Relaxed point defects in Mg2TeO5 (Cmcm)

Each is one defect in a periodic cell, named by the atoms that it adds and removes. Nearby atoms may have rearranged, and its site needn't be the most stable one. Unless it was free, the lattice is the bulk crystal's, which may come from another functional.

Mg in place of one Te atom (Mg21O50Te9, charge -4), loosely relaxed in r2SCAN:
80
Lattice="0 0 -9.8924 0 10.1624 0 9.6881 5.0812 0" pbc="T T T"
Mg 9.685 6.403 -9.186
Mg 1.842 6.534 -9.187
Mg 5.834 6.456 -9.21
O 0.001 7.019 -9.164
Mg 3.855 11.54 -9.21
Mg 7.848 11.616 -9.187
O 3.927 7.063 -8.97
O 5.766 12.143 -8.967
O 1.933 2.029 -8.908
O 7.752 7.115 -8.911
O 9.665 14.794 -8.767
O 5.802 4.533 -8.728
O 1.993 4.573 -8.739
O 3.885 9.615 -8.726
O 7.692 9.657 -8.736
O 3.873 2.751 -7.424
O 0 2.879 -7.419
Te 5.876 3.179 -7.421
Te 1.959 3.266 -7.421
O 2.017 7.727 -7.424
O 5.813 7.833 -7.42
Mg 0 8.347 -7.42
Te 3.808 8.258 -7.422
Te 7.729 8.346 -7.42
O 7.669 12.81 -7.419
O 5.801 4.534 -6.115
O 1.992 4.576 -6.105
O 3.886 9.613 -6.116
O 0.02 9.717 -6.074
O 7.691 9.655 -6.102
O 1.936 2.033 -5.931
O 3.924 7.062 -5.874
O 7.753 7.11 -5.933
O 5.762 12.142 -5.875
Mg 0.001 1.326 -5.654
Mg 1.841 6.535 -5.657
Mg 7.846 11.614 -5.655
O 9.687 12.102 -5.681
Mg 5.832 6.458 -5.632
Mg 3.854 11.538 -5.633
Mg 0.001 8.688 -4.515
Mg 1.935 3.71 -4.293
Mg 5.816 3.651 -4.312
Mg 3.872 8.733 -4.312
Mg 7.753 8.788 -4.291
O 3.869 3.107 -3.944
O 0 3.16 -3.924
O 1.964 8.21 -3.894
O 5.819 8.186 -3.947
O 7.723 13.288 -3.896
O 0.001 0.557 -3.791
O 2.033 5.618 -3.794
O 5.838 5.606 -3.794
O 3.854 10.689 -3.795
O 7.656 10.696 -3.792
Te 0.002 1.845 -2.475
O 1.955 2.329 -2.474
Te 1.929 6.926 -2.476
Te 5.818 6.929 -2.475
O 0.001 7.241 -2.476
O 3.911 7.363 -2.475
O 7.734 7.408 -2.475
Te 3.869 12.01 -2.475
Te 7.761 12.007 -2.476
O 5.778 12.441 -2.474
O 0.003 0.557 -1.158
O 2.033 5.617 -1.158
O 5.838 5.607 -1.156
O 3.852 10.688 -1.155
O 7.657 10.696 -1.158
O 1.964 8.208 -1.055
O 7.724 13.287 -1.055
O 3.87 3.104 -1.002
O -0.001 3.161 -1.027
O 5.819 8.187 -1.004
Mg 1.935 3.708 -0.659
Mg 7.753 8.789 -0.656
Mg 5.817 3.651 -0.639
Mg 3.872 8.732 -0.638
Mg 9.687 13.769 -0.435

Mg in place of one Te atom (Mg21O50Te9, charge -3, atomic moments summing to 0.9 μB), loosely relaxed in r2SCAN:
80
Lattice="0 0 -9.8924 0 10.1624 0 9.6881 5.0812 0" pbc="T T T"
Mg -0.001 1.406 -9.188
Mg 1.853 6.534 -9.196
Mg 5.829 6.454 -9.21
Mg 3.86 11.536 -9.21
Mg 7.836 11.615 -9.195
O 0 7.071 -9.145
O 3.922 7.061 -8.963
O 5.768 12.142 -8.962
O 1.938 2.029 -8.906
O 7.749 7.112 -8.908
O 5.813 4.533 -8.729
O 1.977 4.577 -8.742
O 3.874 9.614 -8.728
O 7.709 9.658 -8.741
O 9.683 14.865 -8.587
O 3.879 2.766 -7.422
O 0 2.872 -7.421
Te 5.889 3.184 -7.421
Te 1.963 3.272 -7.421
O 2.011 7.735 -7.422
O 5.809 7.847 -7.42
Mg 0.001 8.2 -7.421
Te 3.801 8.264 -7.421
Te 7.724 8.353 -7.421
O 7.678 12.818 -7.42
O 0.003 9.784 -6.256
O 5.812 4.533 -6.114
O 1.975 4.577 -6.101
O 3.873 9.613 -6.113
O 7.709 9.657 -6.099
O 1.939 2.03 -5.935
O 3.921 7.06 -5.88
O 7.749 7.11 -5.936
O 5.767 12.142 -5.88
Mg 0 1.407 -5.655
O 0 7.071 -5.697
Mg 1.853 6.534 -5.647
Mg 5.828 6.454 -5.632
Mg 3.86 11.535 -5.633
Mg 7.835 11.614 -5.646
Mg 0 8.711 -4.543
Mg 5.804 3.646 -4.309
Mg 1.934 3.71 -4.286
Mg 3.884 8.728 -4.309
Mg 7.754 8.789 -4.285
O 0.001 3.099 -3.924
O 3.853 3.098 -3.932
O 1.958 8.222 -3.91
O 5.834 8.178 -3.933
O 7.73 13.302 -3.909
O 0 0.506 -3.821
O 2.003 5.628 -3.79
O 5.819 5.597 -3.797
O 3.872 10.679 -3.797
O 7.686 10.707 -3.79
Te -0.001 1.79 -2.476
O 1.934 2.26 -2.475
Te 1.921 6.948 -2.475
Te 5.81 6.909 -2.475
O -0.001 7.282 -2.475
O 7.753 7.341 -2.475
O 3.9 7.369 -2.475
Te 3.878 11.99 -2.474
Te 7.766 12.025 -2.474
O 5.788 12.449 -2.474
O 2.003 5.628 -1.16
O 5.819 5.597 -1.152
O 3.871 10.678 -1.152
O 7.687 10.707 -1.158
O 0.001 0.507 -1.129
O 0 3.099 -1.028
O 3.853 3.097 -1.016
O 1.958 8.222 -1.04
O 5.834 8.179 -1.017
O 7.731 13.302 -1.04
Mg 1.934 3.709 -0.665
Mg 7.754 8.789 -0.664
Mg 5.805 3.646 -0.64
Mg 3.884 8.728 -0.64
Mg 0 8.711 -0.406

Te in place of one O atom (Mg20O49Te11, charge +2), loosely relaxed in r2SCAN:
80
Lattice="0 0 -9.8924 0 10.1624 0 9.6881 5.0812 0" pbc="T T T"
Mg 5.776 6.507 -9.252
Mg 3.906 11.616 -9.258
Mg 0.022 1.471 -9.245
Mg 7.752 11.552 -9.235
Mg 1.891 6.43 -9.071
O 3.779 7.14 -8.953
O 7.744 7.103 -8.972
O 1.949 1.986 -8.917
O 0.004 7.192 -8.856
O 5.856 12.194 -8.909
O 1.912 4.537 -8.771
O 3.818 9.686 -8.773
O 7.78 9.661 -8.761
O 5.839 4.587 -8.749
O 9.593 14.859 -8.458
O 3.874 2.807 -7.455
Te 1.953 3.233 -7.461
O 5.787 7.893 -7.534
O 9.68 7.877 -7.475
Te 7.718 8.329 -7.481
Te 3.867 8.379 -7.457
Te 5.813 3.278 -7.432
O 7.769 12.98 -7.35
O 1.905 7.91 -7.344
Te 9.67 13.442 -7.275
O 1.957 4.553 -6.165
O 7.661 9.612 -6.152
O 5.804 4.573 -6.107
O 3.885 9.682 -6.139
O 1.917 1.985 -5.961
O 7.724 7.043 -6.023
O 3.896 7.101 -6.012
O 5.799 12.162 -6
Mg 9.656 6.489 -5.926
O 9.68 12.069 -5.922
O 0.013 9.599 -5.832
Mg 2.024 6.433 -5.666
Mg 7.651 11.5 -5.661
Mg 5.79 6.477 -5.628
Mg 3.901 11.603 -5.63
Mg 2.018 3.642 -4.391
Mg 3.905 8.815 -4.361
Mg 7.609 8.791 -4.351
Mg 9.604 13.379 -4.355
Mg 5.847 3.714 -4.295
O 9.636 8.375 -4.136
O 3.967 3.092 -4.03
O 2.007 8.063 -3.995
O 5.706 8.148 -3.976
O 7.72 13.206 -3.932
O 2.223 5.508 -3.848
O 5.855 5.63 -3.788
O 3.874 10.736 -3.807
O 7.477 10.661 -3.835
O 0.018 6.891 -2.822
Te 9.632 7.241 -2.614
Te 1.2 9.862 -2.56
O 1.991 2.633 -2.534
Te 1.946 6.746 -2.543
Te 5.775 6.938 -2.471
O 7.677 7.588 -2.52
Te 7.71 11.918 -2.501
Te 3.894 12.083 -2.495
O 5.823 12.482 -2.4
O 3.807 7.349 -2.318
O 1.702 8.325 -1.271
O 5.899 5.624 -1.166
O 3.84 10.742 -1.183
O 7.742 10.656 -1.159
O 1.893 5.686 -1.06
O 0.205 0.35 -0.978
O 3.919 3.139 -0.982
O 5.765 8.183 -0.992
O 9.664 8.211 -0.994
O 7.839 13.198 -1.049
Mg 1.989 3.71 -0.691
Mg 5.866 3.687 -0.675
Mg 3.891 8.794 -0.667
Mg 7.679 8.764 -0.655
Mg 9.505 13.826 -0.275

Te in place of one O atom (Mg20O49Te11, charge +4), loosely relaxed in r2SCAN:
80
Lattice="0 0 -9.8924 0 10.1624 0 9.6881 5.0812 0" pbc="T T T"
Mg 0.005 1.498 -9.255
Mg 1.962 6.52 -9.234
Mg 5.791 6.577 -9.246
Mg 7.738 11.6 -9.231
Mg 3.907 11.66 -9.248
O 1.959 2.087 -8.897
O 7.738 7.167 -8.896
O 0.005 7.154 -8.826
O 3.841 7.166 -8.816
O 5.858 12.245 -8.817
O 1.921 4.647 -8.745
O 5.923 4.66 -8.732
O 3.778 9.743 -8.732
O 7.773 9.727 -8.742
O 0.003 9.766 -8.601
O 0.006 2.85 -7.438
O 3.86 2.998 -7.42
Te 1.933 3.347 -7.449
Te 5.782 3.385 -7.409
O 5.839 8.08 -7.414
Te 0.004 8.412 -7.389
Te 7.767 8.426 -7.446
Te 3.916 8.468 -7.408
O 1.878 7.946 -7.229
O 7.82 13.024 -7.228
O 1.692 4.695 -6.097
O 5.81 4.671 -6.087
O 3.878 9.753 -6.086
O 8.008 9.775 -6.095
O 1.969 2.132 -5.941
O 3.967 7.203 -5.939
O 7.732 7.211 -5.94
O 0.003 9.757 -5.927
O 5.731 12.282 -5.94
Mg 0.007 1.726 -5.697
Mg 2.184 6.582 -5.65
Mg 5.841 6.574 -5.606
O 0.005 7.251 -5.577
Mg 3.858 11.655 -5.606
Mg 7.514 11.662 -5.647
Mg 0.006 5.116 -4.945
Mg 5.771 3.793 -4.284
Mg 3.927 8.874 -4.284
O 0.006 3.281 -4.217
Mg 2.043 3.593 -4.249
Mg 7.658 8.673 -4.249
Te 0.002 8.824 -4.147
O 1.939 8.189 -3.986
O 7.756 13.264 -3.989
O 3.933 3.177 -3.918
O 1.764 5.638 -3.865
O 5.768 8.258 -3.919
O 7.936 10.716 -3.862
O 5.956 5.69 -3.797
O 3.753 10.772 -3.797
O 0.005 7.321 -2.593
O 3.83 7.323 -2.61
O 5.869 12.407 -2.599
O 1.997 2.434 -2.453
Te 5.829 6.975 -2.46
O 7.702 7.516 -2.45
Te 3.871 12.057 -2.459
Te 0.006 1.78 -2.444
Te 1.995 6.857 -2.437
Te 7.705 11.935 -2.434
O 1.945 5.559 -1.162
O 5.786 5.658 -1.16
O 7.759 10.638 -1.158
O 3.913 10.739 -1.161
O 0.007 0.454 -1.098
O 0.006 3.035 -0.997
O 3.976 3.122 -0.975
O 1.914 8.138 -1.016
O 5.721 8.203 -0.977
O 7.786 13.218 -1.016
Mg 1.968 3.644 -0.647
Mg 5.857 3.777 -0.637
Mg 7.731 8.723 -0.644
Mg 3.843 8.86 -0.636
Mg 0.006 8.79 -0.527

Te in place of one O atom (Mg20O49Te11, charge +6), loosely relaxed in r2SCAN:
80
Lattice="0 0 -9.8924 0 10.1624 0 9.6881 5.0812 0" pbc="T T T"
Mg 5.822 6.42 -9.274
Mg 3.873 11.498 -9.275
Mg 0.006 1.384 -9.243
Mg 1.984 6.438 -9.205
Mg 7.71 11.52 -9.203
O 0.004 7.038 -8.908
O 3.911 7.068 -8.856
O 5.78 12.152 -8.858
O 1.966 1.901 -8.83
O 7.735 6.984 -8.835
O 1.943 4.521 -8.748
O 5.764 4.544 -8.738
O 3.933 9.622 -8.741
O 7.752 9.603 -8.747
O 0.003 9.672 -8.708
Te 1.936 3.211 -7.469
Te 0.003 8.318 -7.511
Te 7.761 8.291 -7.471
O 0.004 2.77 -7.417
Te 5.78 3.261 -7.419
Te 3.917 8.341 -7.42
O 3.832 2.914 -7.263
O 1.872 7.778 -7.337
O 5.864 7.984 -7.277
O 7.823 12.854 -7.341
O 5.977 4.538 -6.098
O 1.733 4.686 -6.116
O 3.726 9.622 -6.101
O 7.958 9.764 -6.115
O 3.953 7.067 -5.968
O 5.745 12.143 -5.973
O 9.686 14.455 -5.995
Mg 0.003 1.223 -5.811
O 1.891 2.142 -5.844
O 7.803 7.22 -5.847
Mg 5.837 6.443 -5.685
Mg 3.861 11.527 -5.681
O 0.003 6.668 -5.626
Mg 2.116 6.714 -5.581
Mg 7.58 11.794 -5.58
Te 0.004 4.911 -4.965
Mg 2.344 3.599 -4.345
Mg 5.895 3.734 -4.263
Mg 7.354 8.681 -4.346
Mg 3.804 8.81 -4.267
Mg 0.003 8.835 -4.082
O 0.005 0.71 -3.894
O 1.945 8.074 -3.922
O 7.748 13.154 -3.919
O 4.069 3.107 -3.847
O 1.683 5.51 -3.829
O 5.922 5.646 -3.848
O 5.63 8.193 -3.841
O 8.013 10.591 -3.828
O 3.779 10.724 -3.848
O 1.763 2.483 -2.694
O 7.935 7.562 -2.691
Te 5.753 6.852 -2.471
Te 3.943 11.931 -2.472
Te 0.005 1.736 -2.355
Te 1.911 6.902 -2.388
O 3.827 7.161 -2.415
O 0.004 7.399 -2.446
Te 7.784 11.982 -2.386
O 5.868 12.239 -2.408
O 0.005 0.363 -1.182
O 1.845 5.539 -1.171
O 5.927 5.528 -1.199
O 3.762 10.609 -1.199
O 7.853 10.62 -1.168
O 3.842 3.009 -1.023
O 5.853 8.09 -1.018
O 0.006 2.934 -0.863
O 1.947 8.118 -0.933
O 7.748 13.199 -0.931
Mg 1.94 3.654 -0.69
Mg 7.758 8.733 -0.689
Mg 5.801 3.626 -0.625
Mg 0.004 8.665 -0.595
Mg 3.894 8.708 -0.629

Te in place of one O atom (Mg20O49Te11, charge +8), loosely relaxed in r2SCAN:
80
Lattice="0 0 -9.8924 0 10.1624 0 9.6881 5.0812 0" pbc="T T T"
Mg 5.78 6.415 -9.198
O 0.002 6.816 -9.193
Mg 2.113 6.767 -9.244
Mg 3.909 11.497 -9.199
Mg 7.577 11.849 -9.245
Mg 9.683 6.211 -9.067
O 1.724 2.126 -8.787
O 6.014 4.519 -8.769
O 3.94 7.041 -8.803
O 7.957 7.212 -8.794
O 3.681 9.6 -8.767
O 5.75 12.122 -8.804
O 9.686 14.438 -8.811
O 1.537 4.677 -8.712
O 8.161 9.761 -8.702
O 3.849 2.934 -7.565
O 5.839 8.006 -7.556
O 1.867 7.783 -7.457
O 7.821 12.864 -7.458
Te 5.852 3.29 -7.408
Te 3.837 8.37 -7.407
Te 2.052 3.301 -7.337
Te 0 8.33 -7.286
Te 7.637 8.385 -7.338
O 1.903 4.6 -6.07
O 5.81 4.594 -6.117
O 3.876 9.673 -6.114
O 7.761 9.683 -6.068
O 9.686 14.771 -6.102
O 1.796 2.014 -6.008
O 3.913 7.121 -5.957
O 7.908 7.096 -6.016
O 5.773 12.204 -5.959
O 0 7.066 -5.879
Mg 1.988 6.525 -5.573
Mg 7.698 11.606 -5.573
Mg 5.792 6.447 -5.525
Mg 3.897 11.526 -5.523
Mg 0.006 1.322 -5.425
Mg 5.758 3.662 -4.32
Mg 3.929 8.741 -4.317
Mg 9.687 13.776 -4.309
Mg 1.932 3.669 -4.175
Mg 7.757 8.752 -4.177
O 0 2.987 -3.954
O 1.962 8.154 -4.015
O 7.723 13.236 -4.015
O 3.838 3 -3.924
O 5.852 8.08 -3.929
O 5.855 5.532 -3.762
O 3.841 10.613 -3.761
O 0.005 0.371 -3.7
O 1.929 5.566 -3.729
O 7.77 10.648 -3.728
Te 1.939 6.967 -2.557
Te 7.75 12.049 -2.556
Te 0.001 1.737 -2.517
Te 5.786 6.827 -2.461
O 0 7.417 -2.504
Te 3.902 11.907 -2.459
O 1.861 2.294 -2.353
O 3.851 7.253 -2.428
O 7.828 7.374 -2.354
O 5.838 12.329 -2.423
O 1.577 5.488 -1.099
O 5.871 5.584 -1.111
O 8.11 10.571 -1.093
O 3.809 10.664 -1.11
O 0.001 0.647 -1.035
O 3.933 3.031 -0.993
O 1.946 8.067 -0.992
O 5.756 8.116 -0.998
O 7.744 13.151 -0.992
Mg 0.002 8.802 -0.832
O -0.001 3.346 -0.719
Mg 2.101 3.415 -0.671
Mg 5.802 3.689 -0.711
Mg 7.588 8.496 -0.673
Mg 3.887 8.77 -0.711
Te 0.002 5.09 -0.027

Te in place of one O atom (Mg20O49Te11, charge -2), loosely relaxed in r2SCAN:
80
Lattice="0 0 -9.8924 0 10.1624 0 9.6881 5.0812 0" pbc="T T T"
Mg 0.005 1.335 -9.284
Mg 1.941 6.427 -9.284
Mg 7.754 11.505 -9.29
Mg 5.801 6.487 -9.227
Mg 3.894 11.569 -9.228
O 0.003 6.997 -8.925
O 3.851 7.056 -8.905
O 5.847 12.137 -8.906
O 1.928 1.854 -8.761
O 1.915 4.486 -8.826
O 7.768 6.932 -8.763
O 0.001 9.571 -8.784
O 7.781 9.562 -8.833
O 5.844 4.557 -8.732
O 3.854 9.638 -8.731
O 3.899 2.783 -7.501
Te 1.963 3.242 -7.451
O 5.796 7.861 -7.499
Te 7.732 8.323 -7.456
Te 5.817 3.24 -7.432
O 1.949 7.848 -7.401
Te 0.002 8.289 -7.439
Te 3.879 8.321 -7.431
O 7.746 12.931 -7.396
O 0.004 2.867 -7.295
O 2.246 4.654 -6.265
O 7.444 9.738 -6.274
O 5.817 4.558 -6.102
O 0.001 9.632 -6.141
O 3.87 9.64 -6.101
O 3.903 7.088 -5.967
O 5.792 12.169 -5.971
O 1.997 2.084 -5.895
O 0.004 7.013 -5.942
O 7.7 7.168 -5.896
Mg 0.005 1.408 -5.681
Mg 1.981 6.52 -5.631
Mg 5.78 6.459 -5.55
Mg 3.916 11.541 -5.55
Mg 7.715 11.603 -5.635
Mg 2.434 3.86 -4.466
Mg 7.254 8.949 -4.477
Mg 5.875 3.681 -4.279
Mg 0.005 8.767 -4.299
Mg 3.821 8.764 -4.278
O 4.041 2.996 -3.973
O 5.657 8.078 -3.969
O 1.922 8.187 -3.967
O 7.777 13.267 -3.971
O 0.016 0.515 -3.929
O 2.636 5.755 -3.862
O 7.05 10.839 -3.869
Te 9.686 9.442 -3.821
O 5.784 5.565 -3.748
O 3.925 10.647 -3.748
Te 2 6.892 -2.504
O 0.008 7.364 -2.495
Te 7.698 11.968 -2.509
Te 0.007 1.746 -2.438
O 2.071 2.165 -2.381
Te 5.771 6.875 -2.408
O 7.627 7.235 -2.364
Te 3.926 11.958 -2.408
O 3.878 7.492 -2.331
O 5.818 12.577 -2.332
O 0.014 0.352 -1.186
O 1.987 5.545 -1.218
O 7.706 10.622 -1.221
O 5.662 5.545 -1.111
O 4.034 10.627 -1.112
O 1.929 8.102 -0.965
O 7.767 13.178 -0.968
O 3.872 3.032 -0.869
O 5.822 8.115 -0.874
O 0.005 2.92 -0.66
Mg 1.894 3.612 -0.738
Mg 0.003 8.64 -0.673
Mg 7.804 8.689 -0.744
Mg 5.813 3.638 -0.628
Mg 3.883 8.721 -0.628

Te in place of one O atom (Mg20O49Te11, charge -4), loosely relaxed in r2SCAN:
80
Lattice="0 0 -9.8924 0 10.1624 0 9.6881 5.0812 0" pbc="T T T"
Mg 0.025 1.369 -9.303
Mg 1.971 6.511 -9.261
Mg 7.706 11.56 -9.316
Mg 5.822 6.488 -9.223
Mg 3.866 11.617 -9.218
O 0.029 6.99 -8.916
O 3.897 7.071 -8.893
O 5.788 12.151 -8.878
O 7.792 6.964 -8.759
O 0.031 9.592 -8.787
O 1.917 1.897 -8.729
O 1.931 4.543 -8.747
O 5.802 4.577 -8.712
O 7.854 9.595 -8.726
O 3.946 9.673 -8.702
O 3.877 2.819 -7.464
O 5.82 7.846 -7.47
O 1.975 7.908 -7.47
Te 0.004 8.272 -7.476
O 7.749 12.969 -7.46
Te 5.825 3.245 -7.428
Te 1.97 3.271 -7.387
Te 3.894 8.323 -7.425
Te 7.748 8.322 -7.392
O 0.016 2.89 -7.231
O 0.058 9.584 -6.159
O 7.401 9.676 -6.178
O 5.808 4.547 -6.094
O 2.244 4.627 -6.137
O 0.039 6.96 -6.086
O 3.895 9.638 -6.089
O 5.782 12.115 -6.055
O 3.897 7.036 -6.032
O 1.976 2.054 -5.875
O 7.733 7.089 -5.894
Mg 0.024 1.329 -5.704
Mg 5.77 6.44 -5.541
Mg 1.993 6.524 -5.544
Mg 3.922 11.568 -5.532
Mg 7.682 11.575 -5.529
Mg 5.975 3.648 -4.272
Mg 2.39 3.862 -4.274
Mg 3.84 8.843 -4.258
Mg 7.22 8.909 -4.344
O 7.792 13.176 -4.292
Mg 9.661 13.799 -4.273
O 2.011 8.159 -4.105
O 4.095 3.015 -4.045
O 5.59 7.987 -4.039
O 0.038 0.498 -3.925
O 6.628 10.7 -3.866
Te 9.61 9.749 -3.825
O 5.827 5.535 -3.727
O 2.699 5.773 -3.724
O 3.734 10.708 -3.716
Te 0.009 1.793 -2.485
O 2.102 2.466 -2.513
Te 2.014 7.025 -2.458
O 7.584 7.387 -2.495
O 0.25 7.644 -2.471
Te 7.626 11.683 -2.503
Te 5.761 6.866 -2.415
Te 3.931 12.056 -2.419
O 3.915 7.579 -2.297
O 5.797 12.637 -2.324
O 0.036 0.425 -1.201
O 1.962 5.645 -1.176
O 5.715 5.535 -1.119
O 7.215 10.49 -1.056
O 3.92 10.707 -1.121
O 3.858 3.087 -0.843
O 5.834 8.048 -0.83
O 2.042 8.183 -0.846
Mg 1.879 3.723 -0.709
O 7.766 13.149 -0.737
Mg 9.658 13.74 -0.712
O 0.009 2.993 -0.646
Mg 5.893 3.617 -0.604
Mg 7.785 8.692 -0.64
Mg 3.948 8.79 -0.602

Te in place of one O atom (Mg20O49Te11, charge +3, atomic moments summing to 0.9 μB), loosely relaxed in r2SCAN:
80
Lattice="0 0 -9.8924 0 10.1624 0 9.6881 5.0812 0" pbc="T T T"
Mg 0.006 1.536 -9.286
Mg 5.826 6.56 -9.251
Mg 3.873 11.644 -9.251
Mg 1.982 6.548 -9.225
Mg 7.717 11.627 -9.225
O 0.005 7.211 -9.035
O 1.95 2.111 -8.894
O 3.909 7.157 -8.868
O 7.748 7.191 -8.893
O 5.792 12.236 -8.868
O 5.905 4.647 -8.729
O 1.905 4.666 -8.731
O 3.793 9.729 -8.727
O 7.791 9.746 -8.729
O 0.004 9.823 -8.679
Te 0.004 8.429 -7.521
O 0.005 2.86 -7.427
O 3.849 3.004 -7.405
Te 5.788 3.345 -7.419
Te 1.928 3.367 -7.433
O 5.849 8.088 -7.399
Te 3.909 8.427 -7.417
Te 7.771 8.447 -7.431
O 1.964 7.854 -7.339
O 7.735 12.937 -7.335
O 5.85 4.634 -6.09
O 1.682 4.708 -6.076
O 3.837 9.714 -6.087
O 8.016 9.788 -6.074
O 1.968 2.144 -5.931
O 3.982 7.159 -5.943
O 7.733 7.223 -5.931
O 5.715 12.24 -5.944
O 0.006 9.837 -5.819
Mg 0.007 1.73 -5.67
Mg 5.851 6.544 -5.616
Mg 2.156 6.611 -5.629
Mg 3.847 11.624 -5.615
Mg 7.541 11.691 -5.628
O 0.006 7.19 -5.318
Mg 0.006 5.162 -4.845
Mg 2.05 3.604 -4.256
Mg 5.77 3.78 -4.281
Mg 7.65 8.684 -4.254
Mg 3.929 8.861 -4.279
O 0.006 3.303 -4.201
Te 0.003 8.8 -4.171
O 1.983 8.178 -3.959
O 7.713 13.256 -3.962
O 3.931 3.171 -3.922
O 5.769 8.252 -3.922
O 1.811 5.618 -3.825
O 5.951 5.682 -3.8
O 7.889 10.697 -3.823
O 3.758 10.764 -3.799
O 3.859 7.312 -2.578
O 5.84 12.396 -2.569
Te 0.006 1.789 -2.471
O 1.992 2.434 -2.468
Te 5.834 6.97 -2.463
O 0.006 7.265 -2.495
O 7.708 7.516 -2.465
Te 3.866 12.052 -2.462
Te 2.006 6.866 -2.421
Te 7.694 11.946 -2.421
O 5.825 5.652 -1.163
O 3.877 10.734 -1.162
O 0.007 0.479 -1.122
O 2.005 5.577 -1.134
O 7.695 10.656 -1.133
O 0.006 3.055 -1.021
O 3.948 3.126 -0.983
O 1.95 8.175 -1.034
O 5.75 8.206 -0.985
O 7.751 13.255 -1.034
Mg 1.964 3.664 -0.647
Mg 5.828 3.764 -0.634
Mg 7.735 8.744 -0.646
Mg 0.005 8.785 -0.613
Mg 3.872 8.846 -0.632

Te in place of one O atom (Mg20O49Te11, charge +5, atomic moments summing to 0.8 μB), loosely relaxed in r2SCAN:
80
Lattice="0 0 -9.8924 0 10.1624 0 9.6881 5.0812 0" pbc="T T T"
Mg 0.005 1.526 -9.24
Mg 1.964 6.542 -9.222
Mg 5.792 6.568 -9.236
Mg 7.736 11.621 -9.221
Mg 3.907 11.652 -9.236
O 1.961 2.11 -8.91
O 0.006 7.165 -8.869
O 7.737 7.19 -8.908
O 3.853 7.18 -8.834
O 5.848 12.259 -8.834
O 1.961 4.675 -8.702
O 5.917 4.662 -8.721
O 3.783 9.746 -8.719
O 0.004 9.781 -8.667
O 7.737 9.754 -8.699
O 0.006 2.843 -7.456
O 3.856 2.983 -7.394
Te 1.937 3.346 -7.439
Te 5.781 3.377 -7.406
O 5.842 8.066 -7.387
Te 0.005 8.424 -7.444
Te 7.762 8.426 -7.436
Te 3.918 8.46 -7.405
O 1.867 7.932 -7.258
O 7.833 13.012 -7.256
O 1.655 4.667 -6.058
O 5.817 4.652 -6.076
O 3.871 9.733 -6.074
O 8.043 9.746 -6.056
O 3.953 7.179 -5.952
O 0.005 9.738 -5.977
O 5.745 12.258 -5.953
O 1.958 2.119 -5.937
O 7.742 7.198 -5.936
Mg 0.006 1.654 -5.779
Mg 2.164 6.572 -5.654
Mg 7.534 11.653 -5.652
Mg 5.835 6.554 -5.616
O 0.006 7.251 -5.554
Mg 3.864 11.635 -5.616
Mg 0.005 5.123 -4.893
Mg 2.091 3.592 -4.277
Mg 5.785 3.778 -4.278
Mg 7.608 8.672 -4.276
Mg 3.914 8.859 -4.277
Te 0.004 8.797 -4.182
O 0.005 3.163 -4.133
O 1.936 8.169 -3.995
O 7.761 13.247 -3.998
O 3.943 3.159 -3.907
O 5.757 8.239 -3.909
O 1.743 5.612 -3.841
O 5.986 5.679 -3.794
O 7.956 10.69 -3.839
O 3.724 10.761 -3.794
O 0.005 7.347 -2.608
O 3.83 7.295 -2.614
O 5.87 12.379 -2.606
O 1.96 2.442 -2.467
Te 5.814 6.954 -2.459
O 7.738 7.525 -2.463
Te 3.886 12.036 -2.458
Te 0.005 1.964 -2.399
Te 1.991 6.858 -2.432
Te 7.709 11.938 -2.431
O 0.005 0.52 -1.191
O 5.797 5.653 -1.151
O 3.903 10.735 -1.15
O 1.935 5.579 -1.14
O 7.767 10.658 -1.138
O 3.967 3.121 -0.997
O 1.914 8.165 -1.04
O 5.73 8.203 -0.999
O 7.787 13.245 -1.04
O 0.006 3.142 -0.939
Mg 2.015 3.687 -0.602
Mg 5.855 3.77 -0.625
Mg 0.005 8.816 -0.589
Mg 7.685 8.767 -0.6
Mg 3.845 8.853 -0.622

Te in place of one O atom (Mg20O49Te11, charge +7, atomic moments summing to 0.7 μB), loosely relaxed in r2SCAN:
80
Lattice="0 0 -9.8924 0 10.1624 0 9.6881 5.0812 0" pbc="T T T"
Mg 5.842 6.426 -9.156
Mg 2.148 6.747 -9.228
O 0.001 6.838 -9.207
Mg 3.848 11.507 -9.158
Mg 7.541 11.828 -9.228
Mg 9.686 6.217 -9.094
O 1.763 2.074 -8.847
O 5.958 4.511 -8.761
O 1.534 4.677 -8.78
O 3.981 7.035 -8.798
O 7.921 7.155 -8.849
O -0.001 9.371 -8.805
O 3.741 9.592 -8.759
O 8.156 9.76 -8.778
O 5.708 12.117 -8.798
O 3.766 2.914 -7.525
O 1.884 7.783 -7.461
O 5.924 7.988 -7.516
O 7.805 12.862 -7.461
Te 5.778 3.282 -7.402
Te 3.914 8.361 -7.4
Te 1.918 3.246 -7.314
Te 0 8.308 -7.301
Te 7.774 8.326 -7.312
O 1.968 4.588 -6.066
O 5.777 4.594 -6.114
O 3.907 9.673 -6.112
O 7.711 9.67 -6.065
O 9.686 14.742 -6.099
O 1.817 1.957 -5.942
O 0 7.031 -5.907
O 7.876 7.039 -5.937
O 3.936 7.121 -5.944
O 5.751 12.203 -5.947
Mg 2.003 6.514 -5.6
Mg 7.686 11.595 -5.6
Mg 5.828 6.458 -5.529
Mg 3.863 11.537 -5.527
Mg 0.002 1.298 -5.422
Mg 5.751 3.668 -4.32
Mg -0.001 8.697 -4.309
Mg 3.936 8.747 -4.317
Mg 1.941 3.684 -4.188
Mg 7.747 8.764 -4.189
O 1.963 8.167 -4.015
O 7.723 13.249 -4.014
O 0 3.013 -3.939
O 3.836 3.013 -3.921
O 5.852 8.094 -3.923
O 0.004 0.378 -3.697
O 5.857 5.54 -3.75
O 1.928 5.585 -3.743
O 3.839 10.62 -3.748
O 7.766 10.667 -3.743
Te 1.932 6.975 -2.555
Te 7.757 12.056 -2.555
Te 0 1.749 -2.517
Te 5.791 6.848 -2.458
O 0 7.44 -2.5
Te 3.897 11.928 -2.456
O 1.862 2.304 -2.353
O 3.845 7.258 -2.439
O 7.826 7.382 -2.353
O 5.844 12.335 -2.433
O 0.001 0.64 -1.051
O 1.565 5.499 -1.124
O 5.884 5.615 -1.096
O 8.122 10.58 -1.122
O 3.795 10.695 -1.095
O 3.936 3.073 -1.022
O 1.958 8.073 -0.985
O 5.753 8.157 -1.026
O 7.732 13.155 -0.986
Mg 0.001 8.794 -0.815
O -0.001 3.364 -0.745
Mg 5.797 3.712 -0.712
Mg 3.892 8.793 -0.712
Mg 2.108 3.409 -0.644
Mg 7.58 8.488 -0.644
Te 0 5.113 -0.043
